Relaxed structures from a DFT study of Ta(NMe2)5 adsorbed on amorphous Al2O3 with 7.2 F per nm²

They can include metastable forms and reference structures, such as a clean host or a free molecule. Learned potentials proposed many of the starting structures, and made any amorphous part.

A slab (Al72C10F16H42N5O106Ta), relaxed in r2SCAN+rVV10 with the first 104 atoms held:
252
Lattice="14.9465 0 0 -0.4733 14.8365 0 0 0 35" pbc="T T F"
H 10.179 3.767 5
H 2.469 11.185 5
H 1.038 0.044 5.199
H 8.275 7.462 5.199
H 3.041 3.541 5.731
H 10.277 10.959 5.731
O 0.355 0.411 5.761
O 10.582 3.503 5.829
O 7.592 7.829 5.761
O 2.872 10.921 5.829
H 12.92 3.476 6.071
H 5.21 10.895 6.071
O 3.419 3.941 6.52
O 10.655 11.36 6.52
H 5.532 0.909 6.611
H 12.769 8.327 6.611
O 12.959 4.206 6.703
H 6.51 6.627 6.696
O 5.249 11.624 6.703
H 13.746 14.045 6.696
O 0.907 3.279 6.923
O 9.609 5.759 6.856
O 8.144 10.697 6.923
O 1.899 13.177 6.856
O 2.869 1.349 7.008
O 5.553 1.782 7.013
O 10.105 8.767 7.008
O 12.79 9.2 7.013
O 9.796 0.95 7.106
Al 0.861 1.464 7.097
Al 9.611 2.621 7.104
O 7.967 3.343 7.13
Al 11.228 4.802 7.081
O 2.086 8.368 7.106
Al 8.097 8.883 7.097
Al 1.901 10.039 7.104
O 0.257 10.761 7.13
Al 3.518 12.22 7.081
O 6.423 5.827 7.281
O 13.659 13.245 7.281
Al 8.091 5.105 7.485
Al 0.382 12.523 7.485
Al 4.02 2.601 7.626
O 11.853 6.381 7.639
Al 11.257 10.019 7.626
O 4.143 13.8 7.639
O 14.057 1.818 7.656
O 6.348 9.236 7.656
Al 2.06 4.405 7.78
Al 10.14 7.227 7.85
Al 9.296 11.824 7.78
Al 2.43 14.646 7.85
Al 14.329 3.701 7.858
Al 6.62 11.12 7.858
O 3.364 5.818 8.201
O 10.601 13.236 8.201
Al 6.812 2.434 8.336
O 10.482 3.667 8.326
Al 14.049 9.853 8.336
O 2.772 11.086 8.326
Al 10.332 0.011 8.432
O 1.192 0.202 8.424
Al 2.622 7.429 8.432
O 8.428 7.62 8.424
O 5.396 3.583 8.509
O 0.506 5.039 8.528
Al 5.085 5.312 8.5
O 12.633 11.001 8.509
O 7.743 12.458 8.528
Al 12.322 12.73 8.5
O 2.82 3.28 8.972
O 10.057 10.698 8.972
Al 12.64 7.015 9.114
Al 4.93 14.433 9.114
O 6.635 0.832 9.174
Al 13.199 1.683 9.16
O 8.344 5.219 9.245
O 13.872 8.251 9.174
Al 5.489 9.102 9.16
O 0.634 12.637 9.245
O 11.574 0.961 9.329
O 3.864 8.38 9.329
O 13.266 3.426 9.36
O 5.556 10.844 9.36
O 3.74 0.205 9.503
O 10.977 7.623 9.503
O 8.234 2.634 9.619
O 0.524 10.053 9.619
Al 7.493 6.851 9.739
O 1.411 7.275 9.674
Al -0.216 14.27 9.739
O 8.648 14.694 9.674
Al 9.451 3.925 9.782
Al 1.741 11.344 9.782
O 5.783 6.028 9.955
O 13.02 13.446 9.955
O 13.334 5.786 10.122
O 5.624 13.205 10.122
Al 0.323 5.853 10.183
Al 7.559 13.271 10.183
O 14.385 0.993 10.252
O 6.675 8.411 10.252
Al 7.978 1.094 10.604
Al 0.268 8.512 10.604
Al 2.644 3.57 10.676
Al 12.526 4.338 10.673
Al 9.822 10.95 10.679
Al 4.843 11.76 10.695
O 3.122 11.914 10.804
O 10.747 4.367 10.885
Al 2.878 0.323 11.047
Al 10.086 7.706 11.029
Al 3.323 8.328 11.034
Al 11.066 0.909 11.055
O 1.118 4.466 11.19
O 8.511 6.892 11.231
O 8.294 11.844 11.201
O 0.845 14.32 11.212
O 9.565 1.695 11.524
O 2.702 2.02 11.516
O 1.838 9.087 11.508
O 9.862 9.384 11.478
O 3.982 4.255 11.65
O -0.053 7.125 11.645
F 0.969 11.681 11.626
O 12.4 1.908 11.706
Al 5.17 5.686 11.687
O 4.608 9.409 11.673
O 11.105 11.64 11.697
Al 12.349 13.042 11.688
O 7.222 14.541 11.653
Al 6.246 8.656 11.907
Al 14.099 1.138 11.963
O 3.692 6.876 11.993
O 10.947 14.281 12.011
O 11.106 6.744 12.092
O 3.449 14.268 12.145
O 6.633 4.745 12.336
O 12.43 9.215 12.335
O 13.661 11.976 12.339
O 5.327 1.905 12.389
Al 0.088 13.169 12.434
O 12.678 4.537 12.49
O 4.977 11.968 12.506
O 13.548 14.325 12.525
O 6.173 7.069 12.583
Al 10.825 4.964 12.683
Al 7.756 6.215 12.746
Al 2.997 12.5 12.651
O 14.417 2.615 12.895
Al 3.736 2.825 12.929
Al 0.694 3.927 12.911
F 9.064 4.945 12.897
O 6.653 9.981 12.944
Al 7.893 11.258 12.941
Al 10.848 10.151 12.967
Al 6.375 3.171 13.068
Al 13.478 10.419 13.059
Al 1.642 9.611 13.188
Al 4.817 0.408 13.329
Al 9.426 2.139 13.255
Al 12.539 2.808 13.318
Al 11.954 7.752 13.289
Al 4.732 10.292 13.339
Al 0.153 7.168 13.392
O 2.949 10.742 13.439
Al 7.471 14.464 13.385
O 7.776 2.353 13.542
O 10.78 3.208 13.476
O -0.048 9.562 13.469
O 1.392 13.024 13.607
O 2.122 3.324 13.733
Al 3.413 7.208 13.728
O 9.231 10.491 13.729
O 0.043 5.341 13.753
O 7.322 12.703 13.773
Al 10.705 14.584 13.75
O 9.531 0.388 13.876
O 1.78 7.849 13.865
O 5.826 14.598 14.042
F 5.003 3.648 14.087
Al 13.164 5.386 14.085
O 8.604 7.113 14.077
O 13.429 7.16 14.054
O 10.775 8.688 14.136
F 12.153 10.888 14.133
Al 5.498 12.795 14.093
F 12.214 1.139 14.183
O 3.635 1.383 14.169
F 4.379 8.643 14.158
F 0.829 0.86 14.313
O 11.313 5.754 14.345
O 3.781 13.196 14.422
F 3.821 5.954 14.702
Al 9.098 8.826 14.685
F 11.097 13.314 14.705
Al 2.087 1.843 14.816
F 13.048 3.765 14.841
F 5.325 11.16 14.841
Al 9.761 6.192 15.148
Al 2.199 13.096 15.159
H 13.885 14.229 15.448
F 9.054 4.827 15.764
F 7.965 9.322 15.789
H 3.188 4.115 16.078
H 0.938 4.202 16.079
F 1.953 14.539 16.084
F 9.901 7.503 16.221
F 1.842 11.824 16.162
H -0.084 2.767 16.288
H 4.567 0.636 16.362
H -0.129 13.131 16.505
C 14.043 13.898 16.482
H 13.264 1.36 16.593
N 1.992 2.423 16.602
C 0.789 3.29 16.671
H 4.094 2.757 16.758
C 3.165 3.314 16.823
H 13.11 13.426 16.816
N 14.862 0.181 17.349
C 4.891 0.538 17.395
C 13.674 0.998 17.547
H 4.916 14.397 17.506
H 5.659 1.301 17.585
H 0.581 3.592 17.703
H 3.113 3.786 17.806
H 12.883 0.399 18.021
Ta 1.765 0.546 18.099
H 13.881 1.858 18.18
N 3.785 0.668 18.318
H 2.331 11.712 18.561
H 0.062 11.821 18.616
H 3.364 13.137 18.656
N 1.296 13.52 18.84
C 2.467 12.677 19.058
H 14.152 13.308 19.063
C 0.121 12.742 19.21
H 2.703 3.048 19.544
N 1.162 1.619 19.643
C 4.3 0.67 19.684
H 4.897 1.573 19.871
H 4.48 14.642 19.865
C 1.817 2.818 20.133
H 1.144 3.685 20.104
H 2.616 12.487 20.13
H 14.537 0.324 20.175
H 0.183 12.446 20.265
H 3.491 0.631 20.415
C 0.121 1.192 20.561
H 14.338 1.996 20.723
H 2.135 2.683 21.175
H 0.548 0.928 21.538

A slab (Al72C10F16H42N5O106Ta), relaxed in r2SCAN+rVV10 with the first 104 atoms held:
252
Lattice="14.9465 0 0 -0.4733 14.8365 0 0 0 35" pbc="T T F"
H 10.179 3.767 5
H 2.469 11.185 5
H 1.038 0.044 5.199
H 8.275 7.462 5.199
H 3.041 3.541 5.731
H 10.277 10.959 5.731
O 0.355 0.411 5.761
O 10.582 3.503 5.829
O 7.592 7.829 5.761
O 2.872 10.921 5.829
H 12.92 3.476 6.071
H 5.21 10.895 6.071
O 3.419 3.941 6.52
O 10.655 11.36 6.52
H 5.532 0.909 6.611
H 12.769 8.327 6.611
O 12.959 4.206 6.703
H 6.51 6.627 6.696
O 5.249 11.624 6.703
H 13.746 14.045 6.696
O 0.907 3.279 6.923
O 9.609 5.759 6.856
O 8.144 10.697 6.923
O 1.899 13.177 6.856
O 2.869 1.349 7.008
O 5.553 1.782 7.013
O 10.105 8.767 7.008
O 12.79 9.2 7.013
O 9.796 0.95 7.106
Al 0.861 1.464 7.097
Al 9.611 2.621 7.104
O 7.967 3.343 7.13
Al 11.228 4.802 7.081
O 2.086 8.368 7.106
Al 8.097 8.883 7.097
Al 1.901 10.039 7.104
O 0.257 10.761 7.13
Al 3.518 12.22 7.081
O 6.423 5.827 7.281
O 13.659 13.245 7.281
Al 8.091 5.105 7.485
Al 0.382 12.523 7.485
Al 4.02 2.601 7.626
O 11.853 6.381 7.639
Al 11.257 10.019 7.626
O 4.143 13.8 7.639
O 14.057 1.818 7.656
O 6.348 9.236 7.656
Al 2.06 4.405 7.78
Al 10.14 7.227 7.85
Al 9.296 11.824 7.78
Al 2.43 14.646 7.85
Al 14.329 3.701 7.858
Al 6.62 11.12 7.858
O 3.364 5.818 8.201
O 10.601 13.236 8.201
Al 6.812 2.434 8.336
O 10.482 3.667 8.326
Al 14.049 9.853 8.336
O 2.772 11.086 8.326
Al 10.332 0.011 8.432
O 1.192 0.202 8.424
Al 2.622 7.429 8.432
O 8.428 7.62 8.424
O 5.396 3.583 8.509
O 0.506 5.039 8.528
Al 5.085 5.312 8.5
O 12.633 11.001 8.509
O 7.743 12.458 8.528
Al 12.322 12.73 8.5
O 2.82 3.28 8.972
O 10.057 10.698 8.972
Al 12.64 7.015 9.114
Al 4.93 14.433 9.114
O 6.635 0.832 9.174
Al 13.199 1.683 9.16
O 8.344 5.219 9.245
O 13.872 8.251 9.174
Al 5.489 9.102 9.16
O 0.634 12.637 9.245
O 11.574 0.961 9.329
O 3.864 8.38 9.329
O 13.266 3.426 9.36
O 5.556 10.844 9.36
O 3.74 0.205 9.503
O 10.977 7.623 9.503
O 8.234 2.634 9.619
O 0.524 10.053 9.619
Al 7.493 6.851 9.739
O 1.411 7.275 9.674
Al -0.216 14.27 9.739
O 8.648 14.694 9.674
Al 9.451 3.925 9.782
Al 1.741 11.344 9.782
O 5.783 6.028 9.955
O 13.02 13.446 9.955
O 13.334 5.786 10.122
O 5.624 13.205 10.122
Al 0.323 5.853 10.183
Al 7.559 13.271 10.183
O 14.385 0.993 10.252
O 6.675 8.411 10.252
Al 7.978 1.094 10.604
Al 0.268 8.512 10.604
Al 2.645 3.57 10.675
Al 12.525 4.339 10.672
Al 9.823 10.951 10.679
Al 4.841 11.76 10.694
O 3.12 11.918 10.807
O 10.746 4.367 10.884
Al 2.879 0.322 11.049
Al 10.086 7.708 11.028
Al 3.323 8.326 11.034
Al 11.065 0.91 11.056
O 1.116 4.463 11.191
O 8.511 6.894 11.23
O 8.294 11.843 11.201
O 0.846 14.321 11.212
O 9.561 1.694 11.527
O 2.714 2.022 11.516
O 1.839 9.087 11.506
O 9.861 9.386 11.478
O 3.983 4.261 11.647
O -0.051 7.122 11.645
F 0.97 11.681 11.631
O 12.401 1.908 11.707
Al 5.172 5.689 11.685
O 4.607 9.408 11.673
O 11.106 11.641 11.697
Al 12.35 13.042 11.689
O 7.226 14.537 11.65
Al 6.245 8.655 11.906
Al 14.101 1.138 11.965
O 3.693 6.876 11.994
O 10.947 14.282 12.011
O 11.106 6.743 12.088
O 3.452 14.274 12.153
O 6.639 4.75 12.329
O 12.43 9.214 12.332
O 13.663 11.975 12.338
O 5.347 1.92 12.375
Al 0.089 13.172 12.435
O 12.678 4.537 12.488
O 4.976 11.964 12.504
O 13.546 14.323 12.524
O 6.173 7.07 12.584
Al 10.824 4.964 12.681
Al 7.757 6.22 12.745
Al 2.998 12.5 12.662
O 14.416 2.611 12.906
Al 3.748 2.84 12.924
Al 0.695 3.925 12.912
F 9.064 4.95 12.9
O 6.654 9.979 12.943
Al 7.894 11.252 12.939
Al 10.849 10.15 12.966
Al 6.389 3.182 13.068
Al 13.479 10.417 13.055
Al 1.642 9.608 13.186
Al 4.837 0.429 13.312
Al 9.425 2.137 13.26
Al 12.536 2.808 13.319
Al 11.952 7.752 13.287
Al 4.731 10.288 13.34
Al 0.153 7.168 13.392
O 2.949 10.737 13.442
Al 7.481 14.449 13.38
O 10.778 3.208 13.473
O -0.049 9.554 13.464
O 7.782 2.366 13.565
O 1.392 13.028 13.612
O 2.128 3.324 13.728
Al 3.414 7.205 13.73
O 9.233 10.491 13.73
O 0.041 5.338 13.757
O 7.325 12.694 13.774
Al 10.711 14.585 13.752
O 9.533 0.383 13.875
O 1.781 7.846 13.865
O 5.83 14.588 14.019
F 5.015 3.662 14.085
Al 13.159 5.388 14.081
O 8.602 7.117 14.077
O 13.428 7.16 14.052
O 10.776 8.687 14.135
F 12.154 10.886 14.131
Al 5.498 12.789 14.086
F 0.907 0.815 14.222
F 12.215 1.142 14.188
O 3.672 1.41 14.17
F 4.38 8.64 14.159
O 11.31 5.759 14.341
O 3.78 13.175 14.427
F 3.82 5.953 14.707
Al 9.1 8.828 14.688
F 11.112 13.317 14.705
Al 2.111 1.835 14.802
F 13.023 3.772 14.839
F 5.33 11.154 14.839
Al 9.759 6.196 15.146
Al 2.196 13.137 15.163
H 0.212 3.591 15.819
F 9.054 4.834 15.771
F 7.964 9.326 15.79
H -0.36 14.624 15.966
H 5.613 1.234 16.115
H 2.25 4.453 16.141
F 2.02 14.616 16.067
F 9.898 7.51 16.218
F 1.781 11.922 16.207
H 14.667 1.988 16.405
H 3.656 3.468 16.53
H 4.394 14.518 16.526
N 1.807 2.408 16.573
C 0.385 2.829 16.586
C 2.612 3.643 16.78
C 5.294 0.591 16.944
C 14.177 14.354 16.936
H 14.097 13.258 16.987
H 13.15 14.743 16.984
H 6.204 0.315 17.499
H 0.115 3.288 17.54
H 5.484 3.063 17.639
N 4.35 1.275 17.805
H 2.553 3.973 17.822
N 0.506 0.032 18.032
Ta 2.419 0.722 18.157
C 5.032 2.415 18.402
H 0.884 12.671 18.611
H 2.38 11.753 18.678
H 4.461 12.796 18.783
N 2.621 13.834 18.922
H 5.855 2.069 19.045
H 4.354 3.017 19.003
C 1.846 12.608 19.105
H 13.806 0.388 19.311
H 0.363 2.647 19.31
C 14.255 14.628 19.279
C 3.975 13.571 19.391
H 13.957 13.574 19.364
H 4.587 14.468 19.368
N 2.219 1.79 19.799
H 0.388 0.037 20.15
C 1.129 2.705 20.081
H 1.48 3.743 20.152
H 1.697 12.41 20.176
H 3.946 13.194 20.422
H 3.936 1.008 20.731
C 3.078 1.636 20.96
H 0.656 2.45 21.038
H 3.448 2.611 21.302
H 2.525 1.179 21.792

A slab (Al72C10F16H42N5O106Ta), relaxed in r2SCAN+rVV10 with the first 104 atoms held:
252
Lattice="14.9465 0 0 -0.4733 14.8365 0 0 0 35" pbc="T T F"
H 10.179 3.767 5
H 2.469 11.185 5
H 1.038 0.044 5.199
H 8.275 7.462 5.199
H 3.041 3.541 5.731
H 10.277 10.959 5.731
O 0.355 0.411 5.761
O 10.582 3.503 5.829
O 7.592 7.829 5.761
O 2.872 10.921 5.829
H 12.92 3.476 6.071
H 5.21 10.895 6.071
O 3.419 3.941 6.52
O 10.655 11.36 6.52
H 5.532 0.909 6.611
H 12.769 8.327 6.611
O 12.959 4.206 6.703
H 6.51 6.627 6.696
O 5.249 11.624 6.703
H 13.746 14.045 6.696
O 0.907 3.279 6.923
O 9.609 5.759 6.856
O 8.144 10.697 6.923
O 1.899 13.177 6.856
O 2.869 1.349 7.008
O 5.553 1.782 7.013
O 10.105 8.767 7.008
O 12.79 9.2 7.013
O 9.796 0.95 7.106
Al 0.861 1.464 7.097
Al 9.611 2.621 7.104
O 7.967 3.343 7.13
Al 11.228 4.802 7.081
O 2.086 8.368 7.106
Al 8.097 8.883 7.097
Al 1.901 10.039 7.104
O 0.257 10.761 7.13
Al 3.518 12.22 7.081
O 6.423 5.827 7.281
O 13.659 13.245 7.281
Al 8.091 5.105 7.485
Al 0.382 12.523 7.485
Al 4.02 2.601 7.626
O 11.853 6.381 7.639
Al 11.257 10.019 7.626
O 4.143 13.8 7.639
O 14.057 1.818 7.656
O 6.348 9.236 7.656
Al 2.06 4.405 7.78
Al 10.14 7.227 7.85
Al 9.296 11.824 7.78
Al 2.43 14.646 7.85
Al 14.329 3.701 7.858
Al 6.62 11.12 7.858
O 3.364 5.818 8.201
O 10.601 13.236 8.201
Al 6.812 2.434 8.336
O 10.482 3.667 8.326
Al 14.049 9.853 8.336
O 2.772 11.086 8.326
Al 10.332 0.011 8.432
O 1.192 0.202 8.424
Al 2.622 7.429 8.432
O 8.428 7.62 8.424
O 5.396 3.583 8.509
O 0.506 5.039 8.528
Al 5.085 5.312 8.5
O 12.633 11.001 8.509
O 7.743 12.458 8.528
Al 12.322 12.73 8.5
O 2.82 3.28 8.972
O 10.057 10.698 8.972
Al 12.64 7.015 9.114
Al 4.93 14.433 9.114
O 6.635 0.832 9.174
Al 13.199 1.683 9.16
O 8.344 5.219 9.245
O 13.872 8.251 9.174
Al 5.489 9.102 9.16
O 0.634 12.637 9.245
O 11.574 0.961 9.329
O 3.864 8.38 9.329
O 13.266 3.426 9.36
O 5.556 10.844 9.36
O 3.74 0.205 9.503
O 10.977 7.623 9.503
O 8.234 2.634 9.619
O 0.524 10.053 9.619
Al 7.493 6.851 9.739
O 1.411 7.275 9.674
Al -0.216 14.27 9.739
O 8.648 14.694 9.674
Al 9.451 3.925 9.782
Al 1.741 11.344 9.782
O 5.783 6.028 9.955
O 13.02 13.446 9.955
O 13.334 5.786 10.122
O 5.624 13.205 10.122
Al 0.323 5.853 10.183
Al 7.559 13.271 10.183
O 14.385 0.993 10.252
O 6.675 8.411 10.252
Al 7.978 1.094 10.604
Al 0.268 8.512 10.604
Al 2.649 3.56 10.685
Al 12.523 4.329 10.687
Al 9.868 11 10.687
Al 4.796 11.756 10.678
O 10.74 4.415 10.887
O 3.01 11.855 10.878
Al 11.034 0.952 11.04
Al 10.113 7.74 11.042
Al 3.323 8.343 11.045
Al 2.902 0.298 11.057
O 1.104 4.445 11.208
O 8.537 6.926 11.225
O 8.332 11.886 11.229
O 0.833 14.348 11.223
O 9.534 1.723 11.531
O 2.757 1.995 11.475
O 1.828 9.127 11.53
O 9.981 9.433 11.475
O 12.35 2.022 11.658
O 3.985 4.253 11.656
Al 5.173 5.683 11.687
O -0.032 7.121 11.652
O 4.631 9.391 11.662
O 11.206 11.703 11.667
Al 12.426 13.116 11.69
O 7.203 14.543 11.664
Al 13.988 1.251 11.905
Al 6.262 8.657 11.907
O 3.692 6.879 11.987
O 10.946 14.332 11.973
O 11.18 6.819 12.107
O 3.493 14.235 12.13
O 6.655 4.766 12.324
O 12.615 9.363 12.312
O 13.912 12.194 12.333
O 5.399 1.9 12.365
O 4.99 11.922 12.437
O 12.683 4.557 12.506
O 6.185 7.074 12.587
O 13.437 14.505 12.583
Al 10.845 5.014 12.693
Al 7.777 6.253 12.743
Al 3.242 12.448 12.731
Al 0.095 13.678 12.746
O 14.392 2.585 12.948
Al 3.739 2.789 12.938
F 9.087 5.012 12.925
Al 10.953 10.256 12.941
Al 0.697 3.871 12.956
O 6.699 9.97 12.952
Al 7.877 11.304 12.979
F 1.437 12.477 12.977
Al 6.385 3.2 13.069
Al 13.628 10.621 13.054
Al 12.099 7.889 13.209
Al 4.886 0.402 13.287
Al 9.403 2.156 13.272
Al 1.713 9.594 13.265
Al 4.814 10.318 13.319
Al 12.508 2.843 13.367
Al 0.222 7.052 13.389
Al 7.425 14.405 13.399
O 10.755 3.237 13.479
O 3.047 10.678 13.489
O 7.795 2.47 13.636
O 0.065 9.804 13.576
O 2.089 3.137 13.676
Al 3.457 7.201 13.732
O 9.299 10.572 13.686
Al 10.674 14.616 13.708
O 9.487 0.378 13.845
O 0.053 5.294 13.779
O 1.798 7.82 13.864
O 7.288 12.695 13.904
O 8.672 7.207 14.026
O 13.491 7.177 14.025
O 0.948 14.647 14.037
O 3.667 1.351 14.107
F 4.992 3.648 14.064
Al 13.158 5.407 14.111
O 10.901 8.794 14.08
F 12.241 11.06 14.065
F 12.154 1.18 14.161
F 4.442 8.605 14.154
O 5.834 14.648 14.155
O 11.327 5.756 14.369
O 3.669 13.24 14.435
Al 9.204 8.902 14.631
F 11.142 13.344 14.625
Al 1.965 1.494 14.66
F 3.829 5.919 14.679
F 5.29 11.145 14.838
Al 5.542 12.94 14.796
F 13.029 3.787 14.861
Al 9.8 6.286 15.123
Al 2.082 13.718 15.122
F 0.784 2.057 15.696
F 8.049 9.414 15.725
F 9.017 5.005 15.823
H 6.988 1.943 15.913
H 8.437 12.194 15.879
F 1.344 12.438 15.868
H 5.216 1.849 15.961
F 2.649 0.277 16.144
H 10.362 1.772 16.136
F 9.966 7.653 16.138
H 10.095 12.452 16.407
H 10.421 0.033 16.533
C 6.116 2.038 16.558
N 5.811 13.016 16.749
H 6.95 11.181 16.812
C 9.084 12.213 16.751
C 10.264 1.029 16.94
H 6.055 3.078 16.907
H 4.104 14.285 16.933
H 3.751 12.536 17.05
H 8.866 3.227 17.131
H 5.239 11.004 17.16
H 9.112 11.204 17.179
C 6.106 11.652 17.298
C 4.461 13.332 17.304
N 8.952 1.152 17.559
N 6.187 1.116 17.683
H 11.063 1.248 17.66
N 8.636 13.186 17.732
Ta 7.152 14.551 17.93
H 4.085 1.243 17.968
C 8.796 2.544 17.982
H 10.652 13.538 18.298
H 6.299 11.714 18.371
H 4.492 13.385 18.399
C 5.021 1.336 18.53
H 7.842 2.704 18.476
H 9.599 2.805 18.683
C 9.682 13.302 18.752
H 5.049 2.357 18.935
H 9.795 12.347 19.28
H 4.994 0.636 19.363
H 9.454 14.077 19.485
N 6.896 14.432 19.88
H 7.279 12.36 20.009
H 7.134 1.664 20.201
C 7.05 13.207 20.653
C 7.277 0.746 20.765
H 6.131 12.986 21.209
H 8.191 0.845 21.364
H 7.865 13.309 21.381
H 6.435 0.633 21.459

A slab (Al72F16H12O106), relaxed in r2SCAN+rVV10 with the first 104 atoms held:
206
Lattice="14.9465 0 0 -0.4733 14.8365 0 0 0 28" pbc="T T F"
H 10.179 3.767 5
H 2.469 11.185 5
H 1.038 0.044 5.199
H 8.275 7.462 5.199
H 3.041 3.541 5.731
H 10.277 10.959 5.731
O 0.355 0.411 5.761
O 10.582 3.503 5.829
O 7.592 7.829 5.761
O 2.872 10.921 5.829
H 12.92 3.476 6.071
H 5.21 10.895 6.071
O 3.419 3.941 6.52
O 10.655 11.36 6.52
H 5.532 0.909 6.611
H 12.769 8.327 6.611
O 12.959 4.206 6.703
H 6.51 6.627 6.696
O 5.249 11.624 6.703
H 13.746 14.045 6.696
O 0.907 3.279 6.923
O 9.609 5.759 6.856
O 8.144 10.697 6.923
O 1.899 13.177 6.856
O 2.869 1.349 7.008
O 5.553 1.782 7.013
O 10.105 8.767 7.008
O 12.79 9.2 7.013
O 9.796 0.95 7.106
Al 0.861 1.464 7.097
Al 9.611 2.621 7.104
O 7.967 3.343 7.13
Al 11.228 4.802 7.081
O 2.086 8.368 7.106
Al 8.097 8.883 7.097
Al 1.901 10.039 7.104
O 0.257 10.761 7.13
Al 3.518 12.22 7.081
O 6.423 5.827 7.281
O 13.659 13.245 7.281
Al 8.091 5.105 7.485
Al 0.382 12.523 7.485
Al 4.02 2.601 7.626
O 11.853 6.381 7.639
Al 11.257 10.019 7.626
O 4.143 13.8 7.639
O 14.057 1.818 7.656
O 6.348 9.236 7.656
Al 2.06 4.405 7.78
Al 10.14 7.227 7.85
Al 9.296 11.824 7.78
Al 2.43 14.646 7.85
Al 14.329 3.701 7.858
Al 6.62 11.12 7.858
O 3.364 5.818 8.201
O 10.601 13.236 8.201
Al 6.812 2.434 8.336
O 10.482 3.667 8.326
Al 14.049 9.853 8.336
O 2.772 11.086 8.326
Al 10.332 0.011 8.432
O 1.192 0.202 8.424
Al 2.622 7.429 8.432
O 8.428 7.62 8.424
O 5.396 3.583 8.509
O 0.506 5.039 8.528
Al 5.085 5.312 8.5
O 12.633 11.001 8.509
O 7.743 12.458 8.528
Al 12.322 12.73 8.5
O 2.82 3.28 8.972
O 10.057 10.698 8.972
Al 12.64 7.015 9.114
Al 4.93 14.433 9.114
O 6.635 0.832 9.174
Al 13.199 1.683 9.16
O 8.344 5.219 9.245
O 13.872 8.251 9.174
Al 5.489 9.102 9.16
O 0.634 12.637 9.245
O 11.574 0.961 9.329
O 3.864 8.38 9.329
O 13.266 3.426 9.36
O 5.556 10.844 9.36
O 3.74 0.205 9.503
O 10.977 7.623 9.503
O 8.234 2.634 9.619
O 0.524 10.053 9.619
Al 7.493 6.851 9.739
O 1.411 7.275 9.674
Al -0.216 14.27 9.739
O 8.648 14.694 9.674
Al 9.451 3.925 9.782
Al 1.741 11.344 9.782
O 5.783 6.028 9.955
O 13.02 13.446 9.955
O 13.334 5.786 10.122
O 5.624 13.205 10.122
Al 0.323 5.853 10.183
Al 7.559 13.271 10.183
O 14.385 0.993 10.252
O 6.675 8.411 10.252
Al 7.978 1.094 10.604
Al 0.268 8.512 10.604
Al 2.638 3.574 10.671
Al 12.526 4.337 10.677
Al 9.813 10.95 10.68
Al 4.839 11.758 10.705
O 3.116 11.919 10.813
O 10.747 4.363 10.886
Al 2.874 0.311 11.034
Al 10.088 7.712 11.028
Al 3.329 8.345 11.031
Al 11.072 0.916 11.058
O 1.119 4.455 11.209
O 8.514 6.899 11.225
O 8.287 11.848 11.21
O 0.857 14.292 11.189
O 9.561 1.695 11.533
O 2.754 2.024 11.513
O 1.842 9.095 11.498
O 9.848 9.386 11.478
O -0.045 7.121 11.645
F 0.976 11.668 11.649
O 12.411 1.906 11.71
O 3.97 4.288 11.651
Al 5.179 5.721 11.686
O 4.607 9.437 11.669
O 11.099 11.634 11.694
Al 12.337 13.031 11.68
O 7.219 14.54 11.656
Al 6.246 8.677 11.905
Al 14.136 1.125 11.988
O 3.702 6.897 11.983
O 10.927 14.276 11.995
O 11.1 6.742 12.087
O 3.472 14.28 12.134
O 5.451 1.974 12.265
O 6.653 4.783 12.311
O 12.419 9.198 12.321
O 13.66 11.948 12.311
Al 0.075 13.151 12.413
O 12.676 4.553 12.494
O 4.948 11.991 12.53
O 13.507 14.287 12.491
O 6.177 7.092 12.585
Al 10.825 4.971 12.686
Al 7.768 6.243 12.743
Al 3 12.498 12.688
O 14.39 2.641 12.918
Al 3.825 2.887 12.884
Al 0.683 3.934 12.938
F 9.066 4.959 12.9
O 6.639 10.001 12.946
Al 6.456 3.218 13.049
Al 10.843 10.145 12.967
Al 13.472 10.397 13.039
Al 7.894 11.257 12.958
Al 4.964 0.475 13.154
Al 1.642 9.609 13.176
Al 9.442 2.134 13.271
Al 12.537 2.816 13.318
Al 11.944 7.742 13.293
Al 0.15 7.19 13.394
O -0.053 9.528 13.442
Al 4.73 10.301 13.355
Al 7.502 14.428 13.385
F 0.927 0.749 13.46
O 10.785 3.216 13.48
O 2.94 10.739 13.46
O 7.814 2.401 13.605
O 1.38 13.04 13.612
Al 3.417 7.212 13.722
O 9.235 10.496 13.737
Al 10.718 14.575 13.738
O 2.09 3.218 13.764
O 0.056 5.355 13.768
O 7.308 12.69 13.795
O 9.54 0.376 13.875
O 1.789 7.857 13.86
O 3.781 1.413 14.032
F 5.05 3.659 14.043
O 5.843 14.606 14.006
Al 13.169 5.393 14.096
O 8.605 7.124 14.075
O 13.428 7.165 14.053
O 10.773 8.689 14.133
F 12.162 10.873 14.122
Al 5.471 12.814 14.124
F 12.218 1.134 14.178
F 4.385 8.642 14.157
Al 2.112 1.532 14.342
O 11.313 5.776 14.347
O 3.749 13.212 14.473
F 3.814 5.906 14.628
Al 9.103 8.828 14.715
F 11.111 13.282 14.657
F 13.05 3.777 14.848
F 5.308 11.172 14.855
Al 2.154 13.375 15.146
Al 9.76 6.213 15.152
F 2.123 0.253 15.598
F 7.912 9.34 15.75
F 9.066 4.854 15.785
F 9.862 7.563 16.197
F 1.714 12.55 16.494
